Relaxed structures: amorphous SiO2/HfO2 with an oxide layer of 75% Dy and 25% Bi

Each slab has the added oxide between SiO2 below and HfO2 above. Learned potentials melted, quenched and relaxed it. DFT then relaxed only its middle, for up to 12 steps.

A slab (Bi2Dy6Hf24O108Si24), relaxed in r2SCAN:
164
Lattice="10.5 0 0 0 10.5 0 0 0 29" pbc="T T F"
O 10.41 6.859 5.148
O 7.79 6.24 5.158
O 4.939 6.402 5.209
O 6.233 4.165 5.383
O 9.533 4.225 5.488
O 2.525 7.428 5.532
O 0.733 9.463 5.519
O 2.498 0.951 5.698
Si 6.339 5.727 5.713
Si 9.263 5.832 5.74
O 10.414 1.648 5.804
O 7.831 2.153 5.779
O 5.089 1.95 5.942
Si 0.988 7.881 5.868
Si 1.001 0.464 6.146
Si 9.294 2.764 6.214
Si 6.422 2.822 6.25
Si 3.802 6.824 6.325
Si 3.625 1.691 6.609
O 2.949 3.075 7.096
O 6.349 5.993 7.32
O 4.55 7.909 7.29
O 3.467 5.588 7.358
O 9.305 6.053 7.365
O 0.857 7.606 7.471
O 1.061 4.887 7.707
O 0.977 0.293 7.751
O 3.947 0.714 7.843
O 9.174 3.035 7.837
O 6.599 3.22 7.837
O 7.126 8.416 7.794
Si 2.572 4.368 7.97
Si 5.906 7.375 8.025
Si 0.24 6.236 8.1
O 9.079 9.995 8.483
O 6.504 0.295 8.588
Si 7.905 3.385 8.814
Si 7.565 9.588 8.813
Si 0.102 10.339 9.047
Si 4.939 0.518 9.132
O 2.86 4.298 9.552
O 5.639 7.185 9.623
O 8.062 4.743 9.674
O 0.132 6.527 9.667
O 0.922 9.094 9.782
O 7.963 2.159 9.897
O 4.657 9.576 9.884
O 10.44 1.093 10.114
O 4.548 1.632 10.224
O 7.264 9.074 10.346
Si 1.044 7.603 10.481
Si 5.716 8.532 10.527
O 2.448 6.738 10.738
Si 9.197 1.869 10.916
Si 3.031 5.172 10.939
Si 8.406 4.619 11.272
O 4.628 5.138 11.321
O 9.532 3.418 11.444
O 8.836 6.069 11.844
Dy 3.313 2.133 11.892
O 0.348 7.853 11.91
O 7.054 4.148 12.028
O 8.76 0.926 12.122
O 2.368 4.219 12.056
O 5.378 8.351 12.093
Si 5.553 4.531 12.531
Si 9.704 7.077 12.768
O 4.244 0.219 13.079
O 4.927 3.075 13.055
Si 5.116 9.364 13.329
O 8.913 8.236 13.616
O 2.011 1.347 13.669
O 5.659 5.545 13.739
O 10.454 6.244 13.917
O 6.51 9.968 13.936
Dy 8.731 10.464 13.928
Dy 5.58 1.492 14.5
O 4.305 8.545 14.495
O 10.078 1.865 14.553
Bi 2.133 5.61 14.581
Si 1.175 2.161 14.793
O 1.4 3.726 14.963
Dy 2.59 10.091 15.064
O 7.581 1.427 15.324
Dy 5.689 6.879 15.333
Bi 8.821 3.102 15.721
Dy 9.748 7.499 15.667
O 0.458 9.535 15.707
O 4.205 0.758 15.932
O 3.967 5.808 16.041
O 7.791 6.402 16.014
O 1.546 1.428 16.207
O 0.863 6.143 16.182
O 9.286 1.812 17.421
Hf 0.536 0.29 17.578
O 9.386 4.48 17.75
O 5.821 7.068 17.677
O 9.234 9.729 17.721
O 2.519 9.941 17.667
O 6.055 1.801 17.763
O 6.023 4.558 17.771
O 6.039 9.761 17.77
Hf 4.397 0.496 17.913
O 2.41 4.517 17.915
O 9.55 7.034 17.863
O 2.47 7.104 17.908
Hf 7.669 5.902 17.983
Hf 4.127 5.832 18.07
Hf 7.658 0.571 18.15
Hf 0.799 5.894 18.175
O 0.794 2.011 18.956
O 3.975 2.053 19.1
Hf 5.981 3.245 19.255
Hf 9.485 3.164 19.259
Hf 5.906 8.387 19.312
Hf 9.456 8.434 19.348
Hf 2.464 8.515 19.305
Hf 2.377 3.208 19.365
O 7.659 7.315 19.474
O 7.793 2.023 19.551
O 4.207 7.305 19.616
O 0.649 9.844 19.559
O 7.707 4.546 19.74
O 0.726 7.33 19.674
O 4.226 9.841 19.712
O 0.623 4.504 19.799
O 4.254 4.516 19.765
O 7.695 9.844 19.794
O 2.447 3.425 21.421
O 5.945 3.424 21.421
O 9.446 3.424 21.422
O 2.444 8.674 21.423
O 5.947 8.674 21.425
O 9.446 8.674 21.425
O 2.447 0.7 21.617
O 5.949 0.699 21.617
O 9.446 0.698 21.622
O 2.45 5.95 21.614
O 5.946 5.949 21.618
O 9.447 5.948 21.621
Hf 0.698 4.836 21.905
Hf 4.197 4.835 21.906
Hf 7.696 4.836 21.906
Hf 0.697 10.085 21.909
Hf 4.197 10.086 21.906
Hf 7.697 10.085 21.911
Hf 2.448 2.172 23.004
Hf 5.948 2.17 23.005
Hf 9.447 2.171 23.006
Hf 2.449 7.42 23.005
Hf 5.947 7.42 23.007
Hf 9.448 7.42 23.007
O 0.698 1.023 23.432
O 4.198 1.023 23.431
O 7.696 1.023 23.436
O 0.698 3.462 23.375
O 4.197 3.463 23.378
O 7.693 3.462 23.377
O 0.7 6.27 23.43
O 4.198 6.272 23.433
O 7.695 6.274 23.431
O 0.697 8.71 23.379
O 4.193 8.713 23.376
O 7.696 8.713 23.382

A slab (Bi2Dy6Hf24O108Si24), relaxed in r2SCAN:
164
Lattice="10.5 0 0 0 10.5 0 0 0 29" pbc="T T F"
O 7.074 5.351 5.139
O 8.519 3.264 5.21
O 4.987 6.878 5.299
O 9.658 9.838 5.33
O 0.181 1.954 5.478
O 0.359 4.674 5.49
O 10.15 7.222 5.502
O 5.812 2.971 5.577
O 3.707 4.437 5.614
O 2.232 6.563 5.569
O 7.643 7.976 5.579
Si 7.146 3.866 5.807
Si 6.57 6.749 5.789
Si 9.993 3.36 5.901
Si 3.713 6.039 5.962
Si 9.18 8.419 6.006
Si 0.029 0.477 6.13
Si 0.732 6.16 6.07
O 3.584 1.677 6.222
Si 4.358 3.107 6.311
O 1.559 10.446 6.338
Si 2.772 0.63 7.18
O 7.267 3.893 7.432
O 6.54 6.491 7.378
O 9.819 3.483 7.513
O 9.779 0.637 7.574
O 3.912 6.239 7.566
O 9.44 8.628 7.625
O 0.684 6.24 7.7
O 3.672 9.899 7.782
O 4.418 3.445 7.881
O 2.139 1.494 8.409
Si 8.556 4.02 8.387
Si 5.299 6.483 8.389
O 8.817 5.601 8.71
Si 9.726 9.904 8.651
Si 10.37 5.938 9.034
O 5.215 7.998 8.985
Si 4.156 9.211 9.227
Si 4.413 3.958 9.399
O 0.715 9.907 9.402
O 5.413 5.254 9.464
O 8.366 2.944 9.583
Si 1.419 0.878 9.718
O 0.499 4.604 9.708
O 8.734 0.129 9.79
O 4.946 10.49 9.948
O 3.023 4.475 10.012
O 0.181 1.794 10.102
O 10.469 7.116 10.126
O 3.03 8.703 10.242
O 4.724 2.643 10.305
Si 9.09 1.718 10.384
Si 1.642 4.43 10.82
O 2.636 0.817 10.876
Si 4.305 1.177 10.857
O 1.409 3.139 11.715
Si 0.072 6.593 11.696
O 1.57 5.761 11.814
O 8.719 1.91 11.935
O 9.463 5.471 11.926
Dy 2.162 9.014 12.137
Bi 6.969 10.38 12.131
O 4.999 1.135 12.326
O 0.368 7.936 12.514
O 5.744 8.72 12.633
O 6.873 4.068 12.898
Hf 8.729 3.987 13.19
O 3.401 7.588 13.233
Si 1.451 2.743 13.332
O 0.889 1.273 13.652
Dy 5.141 3.129 13.683
O 2.948 3.237 13.674
Si 4.753 8.288 13.812
O 0.567 3.975 13.986
O 7.682 10.444 14.039
Dy 2.413 5.551 14.088
O 8.975 5.583 14.446
O 4.292 9.711 14.589
O 4.482 5.06 14.699
O 5.548 7.388 14.914
Dy 9.707 0.579 15.107
O 8.95 2.978 15.097
Bi 8.383 7.448 15.214
O 6.03 2.205 15.314
O 10.088 8.813 15.349
O 0.977 6.266 15.438
Si 5.349 5.949 15.738
Dy 6.206 0.155 15.77
O 2.451 8.405 15.756
Hf 10.209 4.638 15.915
O 6.788 5.347 16.13
Si 3.458 9.587 16.107
O 2.867 0.478 16.61
Hf 0.771 7.867 16.737
O 8.106 10.276 16.671
Dy 7.208 3.226 16.848
O 1.403 4.054 16.814
O 9.439 6.558 16.859
O 4.824 9.22 16.962
O 0.078 0.727 17.114
O 4.566 6.175 17.118
O 9.076 4.254 17.603
O 5.763 0.972 17.859
O 1.669 6.511 18.149
O 1.812 9.149 18.215
Hf 1.683 0.857 18.326
O 5.664 3.776 18.397
O 8.27 1.942 18.503
O 9.653 8.425 18.488
Hf 9.029 10.452 18.461
O 3.058 2.537 18.631
O 6.899 7.484 18.551
Hf 1.876 4.335 18.659
Hf 8.775 6.678 18.84
Hf 5.555 9.396 18.85
Hf 5.485 5.878 18.857
Hf 4.903 2.094 19.147
O 0.625 2.704 19.072
O 4.352 7.799 19.273
Hf 9.32 3.333 19.364
Hf 2.436 7.753 19.417
O 0.242 0.138 19.623
O 3.966 0.067 19.568
O 0.046 5.181 19.591
O 3.629 5.241 19.592
O 7.459 5.189 19.601
O 7.301 10.109 19.591
O 2.03 1.4 21.199
O 5.535 1.397 21.198
O 9.032 1.4 21.202
O 5.534 6.647 21.195
O 9.035 6.648 21.196
O 2.029 6.651 21.2
O 2.033 4.121 21.395
O 5.533 4.12 21.389
O 9.034 4.12 21.397
O 2.032 9.373 21.397
O 5.534 9.369 21.392
O 9.032 9.371 21.392
Hf 0.283 5.236 21.684
Hf 3.783 5.235 21.68
Hf 7.284 5.234 21.678
Hf 0.281 10.487 21.684
Hf 3.784 10.484 21.681
Hf 7.283 10.486 21.682
Hf 2.033 2.648 22.784
Hf 5.533 2.649 22.781
Hf 9.032 2.649 22.788
Hf 2.032 7.899 22.785
Hf 5.533 7.897 22.781
Hf 9.032 7.898 22.782
O 0.282 1.354 23.159
O 3.782 1.352 23.153
O 7.283 1.354 23.158
O 0.283 3.797 23.211
O 3.784 3.794 23.207
O 7.279 3.797 23.209
O 0.281 6.604 23.158
O 3.785 6.601 23.154
O 7.284 6.603 23.151
O 0.28 9.046 23.209
O 3.784 9.043 23.208
O 7.282 9.045 23.209

A slab (Bi2Dy6Hf24O108Si24), relaxed in r2SCAN:
164
Lattice="10.5 0 0 0 10.5 0 0 0 29" pbc="T T F"
O 1.726 0.815 5.166
O 8.563 4.352 5.219
O 8.873 7.211 5.299
O 9.904 9.843 5.287
O 4.494 1.259 5.364
O 7.326 1.817 5.49
O 9.898 2.016 5.524
O 2.766 3.223 5.547
Si 0.227 0.651 5.828
O 5.592 3.574 5.771
O 6.58 5.995 5.828
Si 2.967 1.622 5.858
Si 8.563 2.838 5.905
Si 8.208 5.837 5.875
Si 5.797 2.002 6.032
O 1.761 5.754 6.051
Si 9.53 8.482 6.114
Si 2.728 4.519 6.5
Si 5.654 4.928 6.636
O 0.451 7.987 6.668
O 4.114 5.325 6.762
Si 1.43 6.865 7.203
O 8.553 8.902 7.328
O 0.432 0.506 7.444
O 8.64 5.703 7.446
O 2.876 1.287 7.452
O 8.455 3.114 7.519
O 5.712 1.647 7.603
O 4.461 9.695 7.58
O 2.737 7.598 7.833
O 2.188 3.916 7.916
O 6.353 4.644 8.083
Si 7.969 4.474 8.293
Si 5.351 0.299 8.386
Si 1.719 0.686 8.427
O 0.811 6.047 8.455
Si 3.508 8.79 8.543
O 6.681 10.021 8.746
Si 8.082 9.222 8.825
O 2.315 9.787 9.036
Si 1.759 4.91 9.164
O 7.394 7.872 9.487
O 4.546 8.121 9.603
O 4.539 0.789 9.685
O 1.125 1.451 9.66
O 8.129 4.471 9.919
O 9.098 9.905 9.854
O 0.986 3.892 10.163
O 2.822 5.629 10.178
Si 5.972 7.731 10.288
O 6.053 6.136 10.569
Si 1.428 2.417 10.884
Si 4.463 1.477 11.132
Si 7.351 5.362 11.118
O 2.994 2.194 11.288
O 5.69 2.536 11.277
O 5.957 8.517 11.698
Si 2.623 5.982 11.786
Bi 9.168 0.201 11.862
O 8.586 6.053 11.868
O 1.391 7.073 11.872
O 0.258 2.303 11.954
Dy 10.283 4.575 12.076
O 4.784 0.336 12.213
O 6.741 4.576 12.428
O 0.105 9.345 12.416
O 1.966 4.642 12.495
O 3.876 6.261 12.714
Si 6.041 3.138 12.762
Si 5.798 9.705 12.799
Si 0.702 8.001 13.076
O 7.328 10.081 13.231
O 7.279 2.365 13.492
O 4.668 3.188 13.565
O 10.071 7.08 13.819
O 9.86 4.214 14.011
Hf 2.991 4.111 14.228
Dy 8.204 5.882 14.229
O 5.079 9.283 14.187
O 1.679 8.194 14.36
Dy 4.676 7.107 14.582
O 6.797 7.365 14.916
O 1.801 2.807 14.965
Si 7.643 2.581 15.1
O 7.365 4.156 15.423
O 1.664 5.404 15.443
O 4.208 4.981 15.584
Dy 6.787 9.572 15.617
O 9.185 2.282 15.658
Hf 0.208 3.806 15.828
Hf 0.52 7.176 15.768
O 6.867 1.355 15.859
O 9.619 5.689 16.089
O 3.758 7.419 16.439
O 9.544 8.436 16.448
Bi 3.855 1.232 17.109
O 4.977 9.889 17.184
Hf 3.214 5.34 17.28
O 1.827 3.708 17.5
Dy 8.062 5.093 17.611
O 1.59 7.084 17.623
Dy 8.478 1.664 17.774
O 6.981 7.09 17.79
O 7.587 10.07 17.82
O 2.367 10.293 17.806
O 7.037 3.227 17.92
O 9.795 3.661 17.912
Hf 3.45 8.481 18.06
Hf 8.645 8.307 18.221
O 4.364 4.016 18.311
O 10.327 1.335 18.843
O 4.062 6.546 18.768
O 9.427 6.475 18.834
O 4.815 1.384 18.97
Hf 0.884 3.257 19.179
O 10.201 8.921 19.299
Hf 6.136 10.309 19.306
Hf 5.796 3.245 19.38
Hf 1.079 10.443 19.416
Hf 0.723 6.964 19.453
Hf 5.882 6.955 19.464
O 4.821 8.791 19.525
O 1.591 5.128 19.823
O 6.83 5.123 19.799
O 7.225 1.515 19.88
O 2.071 1.706 19.909
O 2.129 8.554 19.851
O 7.31 8.572 19.931
O 0.779 3.37 21.528
O 6.029 3.37 21.534
O 0.777 6.872 21.529
O 6.027 6.873 21.534
O 0.776 10.37 21.529
O 6.025 10.371 21.535
O 3.308 3.371 21.727
O 8.556 3.372 21.731
O 3.305 6.871 21.728
O 8.554 6.874 21.732
O 3.304 10.371 21.729
O 8.554 10.372 21.732
Hf 2.193 1.622 22.012
Hf 7.443 1.622 22.02
Hf 2.195 5.12 22.013
Hf 7.444 5.122 22.018
Hf 2.192 8.621 22.013
Hf 7.441 8.623 22.021
Hf 4.779 3.37 23.118
Hf 10.031 3.371 23.116
Hf 4.777 6.87 23.118
Hf 10.03 6.872 23.116
Hf 4.776 10.371 23.119
Hf 10.03 10.371 23.116
O 0.825 1.622 23.483
O 3.632 1.622 23.541
O 6.074 1.621 23.491
O 8.884 1.622 23.544
O 0.826 5.119 23.483
O 3.633 5.121 23.542
O 6.074 5.12 23.488
O 8.886 5.124 23.543
O 0.825 8.622 23.486
O 3.632 8.621 23.54
O 6.073 8.621 23.493
O 8.885 8.623 23.545

A slab (Bi2Dy6Hf24O108Si24), relaxed in r2SCAN:
164
Lattice="10.5 0 0 0 10.5 0 0 0 29" pbc="T T F"
O 9.453 1.031 5.197
O 2.692 1.472 5.209
O 0.976 9.902 5.189
O 3.265 4.152 5.432
O 9.105 8.671 5.396
O 3.424 9.337 5.382
O 4.354 6.725 5.455
O 8.498 3.562 5.578
Si 9.963 10.041 5.708
O 0.69 3.065 5.827
Si 2.359 10.477 5.804
O 5.934 4.643 5.867
O 8.193 6.123 5.922
Si 9.647 2.476 5.992
Si 2.338 2.895 5.959
Si 4.397 5.188 6.07
Si 4.208 8.184 6.202
Si 7.524 4.675 6.307
Si 8.807 7.499 6.529
O 5.645 8.907 6.481
O 9.979 10.101 7.33
O 2.252 0.192 7.436
O 10.143 7.243 7.392
O 2.799 2.696 7.516
O 9.347 2.107 7.555
O 3.961 5.355 7.638
O 3.351 7.867 7.555
O 7.769 8.031 7.636
O 7.481 0.161 7.682
Si 6.704 9.219 7.665
O 7.533 4.379 7.893
Si 9.003 0.622 8.112
Si 2.952 1.328 8.381
Si 3.072 6.487 8.39
O 1.5 6.109 8.524
O 4.458 0.77 8.644
Si 0.142 6.886 8.849
O 5.819 8.827 8.96
O 6.524 2.299 9.107
Si 7.113 3.775 9.328
O 0.422 3.604 9.555
O 9.595 5.881 9.56
O 9.197 0.708 9.71
O 2.096 1.462 9.736
Si 5.422 1.342 9.842
O 3.613 6.759 9.917
O 0.377 8.109 9.889
O 6.099 4.692 10.185
O 8.427 3.655 10.309
Si 9.794 4.488 10.323
Si 1.28 2.596 10.499
O 8.4 8.649 10.483
O 6.215 0.197 10.735
Bi 6.387 8.573 10.876
O 4.71 2.132 11.026
Si 9.858 8.513 11.091
Si 9.474 0.897 11.3
O 2.223 3.604 11.343
O 0.193 1.953 11.516
Si 3.566 6.716 11.527
O 10.276 9.995 11.739
Si 6.21 5.079 11.783
O 10.358 4.802 11.876
O 7.449 6.091 11.962
O 4.776 5.829 12.101
O 2.136 6.158 12.055
O 3.737 8.226 12.168
O 8.26 1.152 12.308
Si 1.479 4.701 12.274
O 10.054 7.676 12.448
Dy 6.043 1.516 12.606
O 6.285 3.81 12.825
Dy 8.864 6.252 13.639
Si 3.974 8.766 13.71
O 4.833 10.143 13.748
O 1.647 4.146 13.786
Dy 0.413 9.277 13.898
O 2.481 8.833 14.454
O 4.647 7.657 14.691
O 6.231 1.883 14.809
O 7.048 6.005 14.768
O 0.454 0.699 14.939
O 9.56 8.02 15.042
Dy 6.097 4.13 15.089
Bi 8.598 1.501 15.167
O 10.467 5.639 15.233
Si 1.357 4.801 15.279
O 2.592 5.772 15.645
O 3.509 1.442 15.722
O 8.191 3.584 15.794
O 7.093 9.733 15.8
Hf 5.226 0.41 15.913
Hf 1.668 1.636 16.232
Hf 3.13 7.609 16.249
Dy 6.393 7.576 16.181
O 1.194 3.514 16.255
Hf 9.972 7.137 16.821
O 4.304 9.337 16.9
O 9.192 1.047 17.095
O 8.113 6.593 17.21
O 6.075 4.716 17.317
O 1.438 7.803 17.382
O 6.299 1.027 17.474
Hf 8.163 4.547 17.547
O 4.513 6.91 17.472
Hf 7.907 10.004 17.804
O 10.143 5.241 17.914
O 9.656 8.837 18.002
O 1.391 1.382 18.168
O 6.593 8.592 18.233
O 4.043 1.896 18.768
O 2.866 4.973 18.814
O 7.918 3.13 18.859
Hf 4.795 5.237 18.906
Hf 4.795 8.738 19
Dy 9.684 1.752 19.184
O 2.777 9.543 19.201
Hf 0.881 8.776 19.273
Hf 6.161 1.792 19.359
Hf 1.031 5.131 19.418
O 7.884 0.507 19.463
Hf 2.664 1.038 19.685
O 5.434 3.633 19.946
O 5 6.949 19.933
O 0.393 6.975 19.931
O 0.3 0.005 20.004
O 0.28 3.441 19.991
O 5.201 10.47 19.968
O 1.475 1.723 21.594
O 6.726 1.722 21.595
O 1.475 5.217 21.592
O 6.724 5.219 21.597
O 1.474 8.722 21.589
O 6.723 8.72 21.594
O 4.197 1.718 21.783
O 9.447 1.726 21.79
O 4.197 5.215 21.788
O 9.445 5.221 21.788
O 4.196 8.716 21.786
O 9.446 8.722 21.79
Hf 0.065 3.473 22.078
Hf 5.315 3.467 22.076
Hf 0.06 6.971 22.073
Hf 5.311 6.967 22.077
Hf 0.061 10.473 22.076
Hf 5.312 10.468 22.076
Hf 2.729 1.716 23.177
Hf 7.978 1.722 23.181
Hf 2.726 5.214 23.177
Hf 7.977 5.219 23.181
Hf 2.724 8.716 23.175
Hf 7.974 8.72 23.18
O 1.43 6.972 23.545
O 1.431 10.468 23.549
O 1.434 3.471 23.553
O 3.876 3.463 23.602
O 6.683 3.47 23.553
O 9.126 3.473 23.606
O 3.871 6.965 23.601
O 6.679 6.973 23.552
O 9.122 6.969 23.602
O 3.873 10.467 23.599
O 6.681 10.47 23.552
O 9.123 10.472 23.601

A slab (Bi2Dy6Hf24O108Si24), relaxed in r2SCAN:
164
Lattice="10.5 0 0 0 10.5 0 0 0 29" pbc="T T F"
O 9.097 1.572 5.039
O 8.231 4.339 5.128
O 7.171 6.848 5.13
O 8.261 9.441 5.185
O 0.413 10.182 5.429
Si 9.341 0.075 5.69
Si 8.939 3.014 5.831
O 5.529 4.785 5.8
Si 7.1 5.345 5.81
Si 7.196 8.347 5.817
O 5.653 8.899 5.835
O 3.192 10.084 5.78
O 5.599 0.946 6.014
O 10.487 3.394 6.342
O 2.897 3.779 6.253
Si 4.717 10.113 6.4
Si 1.708 10.411 6.412
O 1.726 1.472 6.851
O 7.702 2.66 6.855
Si 1.526 3.075 6.916
Si 4.393 4.19 6.858
Si 6.295 1.896 7.152
O 9.164 0.213 7.308
O 7.702 8.119 7.347
O 7.541 5.536 7.369
O 5.116 2.912 7.554
O 1.435 9.415 7.669
O 4.487 10.1 8.009
O 4.138 5.215 8.091
O 6.744 0.899 8.343
Si 7.386 6.855 8.313
O 1.603 3.578 8.449
Si 8.28 0.438 8.629
O 5.848 6.997 8.812
O 0.566 6.128 9.116
O 9.535 4.034 9.324
Si 0.592 4.558 9.302
Si 1.757 9.745 9.273
Si 4.797 5.872 9.405
O 9.113 1.521 9.483
O 2.189 0.857 9.55
Si 4.533 9.703 9.619
O 8.245 9.69 9.612
O 8.105 7.183 9.743
O 3.124 8.923 9.717
O 4.273 2.804 10.032
O 7.097 2.989 10.086
Si 8.71 2.914 10.157
O 5.848 8.979 10.217
O 0.567 9.266 10.185
O 3.581 6.396 10.319
Si 7.411 8.596 10.395
Si 3.285 1.598 10.501
O 5.623 4.939 10.455
O 4.388 0.405 10.766
Si 5.659 3.331 10.782
O 1.221 4.268 10.768
Dy 0.088 7.316 10.842
O 9.189 2.955 11.716
O 2.544 2.213 11.853
Si 3.181 6.356 11.884
O 7.813 8.478 11.93
O 9.415 5.597 11.971
Si 1.96 3.733 12.055
O 1.734 6.926 12.194
O 5.65 2.759 12.287
O 3.174 4.771 12.454
Si 9.674 4.143 12.709
O 4.312 7.275 12.652
O 0.753 3.791 13.169
Bi 8.181 6.903 13.269
O 10.039 7.818 13.387
Dy 5.459 1.178 13.737
O 8.81 4.255 14.049
Si 4.173 8.066 14.052
O 4.814 9.546 14.233
O 2.638 8.389 14.504
Hf 0.798 7.56 14.885
O 3.688 1.593 15.072
O 4.688 6.977 15.152
O 6.929 1.391 15.271
O 7.957 8.787 15.29
Bi 2.975 3.637 15.449
O 1.425 5.848 15.803
O 9.555 6.748 15.897
Dy 3.064 10.165 15.914
Dy 8.76 0.368 15.966
O 4.974 3.931 16.14
Dy 9.078 4.388 16.142
O 0.737 9.147 16.119
O 7.202 6.161 16.165
Si 8.156 7.502 16.237
O 10.096 2.345 16.256
Hf 5.24 5.919 16.636
Dy 6.017 2.126 17.236
O 4.691 0.044 17.43
O 2.185 3.516 17.469
O 7.588 3.647 17.585
O 2.073 0.528 17.742
O 7.921 8.109 17.731
O 10.025 0.305 17.848
O 7.411 0.381 17.782
O 3.547 5.531 17.771
Hf 1.384 5.809 17.831
O 5.328 7.463 17.947
O 2.382 7.757 17.948
Hf 0.65 2.168 17.974
O 10.244 4.418 18.148
Hf 0.82 9.144 18.32
Hf 6.06 9.281 18.289
O 10.459 7.184 18.474
O 4.566 2.325 18.945
Hf 3.424 0.548 19.343
Hf 8.69 0.509 19.444
Hf 8.532 3.834 19.366
Hf 3.539 4.019 19.404
Hf 3.792 7.212 19.408
O 9.861 2.223 19.507
Hf 8.778 7.572 19.495
O 4.615 9.25 19.663
O 2.137 2.236 19.836
O 2.094 5.657 19.819
O 7.902 5.745 19.773
O 9.863 9.289 19.777
O 7.369 2.191 19.879
O 4.786 5.529 19.886
O 7.334 9.239 19.896
O 2.042 9.507 19.875
O 3.286 0.484 21.519
O 8.538 0.492 21.526
O 3.288 3.988 21.52
O 8.538 3.982 21.526
O 3.288 7.486 21.524
O 8.537 7.486 21.525
O 0.759 0.486 21.715
O 6.01 0.488 21.715
O 0.761 3.988 21.717
O 6.01 3.985 21.719
O 0.759 7.487 21.718
O 6.011 7.486 21.72
Hf 1.875 2.237 22.001
Hf 7.128 2.236 22.011
Hf 1.876 5.737 22.007
Hf 7.125 5.735 22.009
Hf 1.875 9.237 22.005
Hf 7.125 9.238 22.006
Hf 4.538 0.485 23.105
Hf 9.791 0.486 23.109
Hf 4.538 3.984 23.107
Hf 9.791 3.985 23.11
Hf 4.54 7.485 23.108
Hf 9.79 7.486 23.109
O 0.439 2.235 23.53
O 3.244 2.237 23.474
O 5.686 2.234 23.533
O 8.495 2.239 23.489
O 0.437 5.736 23.533
O 3.244 5.737 23.482
O 5.686 5.735 23.533
O 8.495 5.738 23.482
O 0.437 9.236 23.533
O 3.245 9.24 23.48
O 5.685 9.236 23.53
O 8.495 9.24 23.48

A slab (Bi2Dy6Hf24O108Si24), relaxed in r2SCAN:
164
Lattice="10.5 0 0 0 10.5 0 0 0 30" pbc="T T F"
O 8.393 4.509 5.429
O 8.244 7.063 5.419
O 7.973 9.884 5.504
O 0.347 5.81 5.64
O 7.394 2.097 5.771
O 5.726 4.216 5.904
O 3.001 4.612 5.933
Si 9.213 5.822 5.955
O 9.852 1.128 6.107
Si 7.237 3.66 6.208
Si 8.248 0.815 6.28
Si 8.273 8.459 6.261
O 0.649 3.451 6.351
Si 1.443 4.853 6.444
O 4.195 2.248 6.54
Si 4.308 3.884 6.628
O 9.821 8.393 6.697
Si 0.405 1.994 6.988
O 1.873 1.411 7.238
O 1.326 9.439 7.507
Si 3.43 1.327 7.628
O 9.158 5.789 7.582
O 7.431 8.527 7.676
O 3.8 10.243 7.732
O 7.784 0.582 7.834
O 7.485 3.846 7.821
O 1.698 5.361 7.974
Si 0.031 8.687 8.1
O 4.382 4.26 8.231
O 3.086 7.684 8.295
O 10.147 2.132 8.383
Si 2.68 9.255 8.355
Si 8.338 4.94 8.679
Si 7.905 9.722 8.714
Si 1.965 6.646 8.913
O 0.535 7.417 8.97
O 9.495 9.501 9.044
O 3.798 1.893 9.1
Si 4.619 3.236 9.467
O 6.14 2.748 9.804
O 7.939 6.105 9.788
O 8.585 3.813 9.861
Si 10.317 2.107 9.963
O 2.526 9.582 9.952
O 7.232 9.813 10.137
O 0.929 1.018 10.234
O 2.525 6.123 10.335
O 0.47 3.49 10.517
O 8.861 1.553 10.578
Si 7.615 2.704 10.568
O 3.868 3.852 10.754
Si 1.665 10.373 11.111
Si 8.293 6.234 11.4
Si 3.106 5.117 11.467
Dy 8.855 9.756 11.683
O 0.523 9.545 11.82
O 9.511 5.211 11.931
O 8.655 7.675 11.871
Si 0.277 4.163 11.977
O 2.641 0.71 12.149
O 7.218 2.8 12.099
Bi 4.709 1.374 12.194
O 1.787 4.7 12.347
O 7.016 5.674 12.319
O 4.261 5.76 12.387
O 10.37 3.039 13.061
Si 5.643 5.844 13.235
O 3.908 2.874 13.42
O 8.046 9.969 13.721
Dy 8.183 3.863 13.77
O 5.599 7.322 13.905
Dy 1.765 2.028 13.986
O 5.332 0.88 14.124
O 3.265 8.712 14.133
O 5.91 4.635 14.304
O 1.234 0.082 14.454
O 9.673 5.093 14.906
Si 4.584 8.116 14.93
Si 1.843 9.184 14.869
O 7.286 2.313 14.967
O 0.744 7.973 14.956
Hf 5.158 2.823 15.143
Hf 7.015 0.241 15.151
Bi 9.086 7.925 15.236
O 3.281 1.958 15.738
O 5.441 9.301 15.667
O 0.77 2.994 15.916
O 4.05 7.024 16.023
Si 0.101 4.518 16.075
O 1.549 5.227 16.403
O 2.337 9.252 16.443
O 8.357 9.664 16.426
O 7.083 6.446 16.618
O 5.761 1.533 16.802
O 4.393 4.111 16.766
Dy 3.901 0.152 17.019
Hf 2.493 3.252 17.12
Dy 1.804 7.26 17.209
O 9.665 4.575 17.431
Hf 5.27 5.976 17.352
O 9.925 7.559 17.37
O 0.005 0.49 18.104
Hf 8.401 6.108 18.2
O 2.609 1.439 18.274
Hf 9.221 9.463 18.358
O 5.055 7.651 18.533
O 3.047 6.08 18.626
O 6.578 5.203 18.731
Hf 6.357 1.575 18.758
O 5.091 10.433 18.815
O 1.635 3.732 18.88
O 7.881 2.799 19.052
O 7.957 7.9 19.052
O 7.65 10.494 19.096
Dy 9.952 3.237 19.319
O 2.373 8.911 19.308
Hf 6.253 8.947 19.424
Hf 1.335 0.311 19.502
O 8.968 5.114 19.918
O 5.462 2.62 20.149
Hf 3.562 7.496 20.102
O 10.283 9.431 20.16
Hf 2.748 4.601 20.291
Hf 7.054 4.252 20.453
O 0.471 1.744 20.639
O 4.489 5.57 20.56
O 1.548 5.943 20.922
O 5.139 8.605 20.954
O 6.878 6.032 21.595
O 8.495 3.299 21.838
O 9.119 7.36 21.835
O 3.426 3.748 22.078
O 3.443 0.368 22.238
O 6.057 0.366 22.187
O 8.764 0.471 22.215
O 5.954 3.813 22.197
O 3.493 7.218 22.202
Hf 9.851 9.278 22.152
O 0.672 3.841 22.421
Hf 0.002 5.837 22.404
Hf 4.933 2.095 22.573
Hf 5.039 5.628 22.604
O 0.743 0.182 22.745
Hf 10.101 2.039 22.68
Hf 4.84 9.307 22.916
O 0.765 7.785 22.951
Hf 7.614 7.049 23.275
O 5.639 7.576 23.405
Hf 7.526 3.741 23.599
O 8.918 5.474 23.611
Hf 2.219 3.844 23.723
O 8.354 8.949 23.714
Hf 7.393 0.428 23.752
Hf 2.319 0.564 23.884
Hf 2.459 7.19 23.86
O 3.566 2.165 24.114
O 6.287 2.18 24.082
O 6.488 5.415 24.101
O 3.644 5.456 24.123
O 8.762 2.098 24.233
O 1.19 5.599 24.165
O 1.088 2.174 24.286
O 3.02 9.145 24.309
O 5.777 9.985 24.491
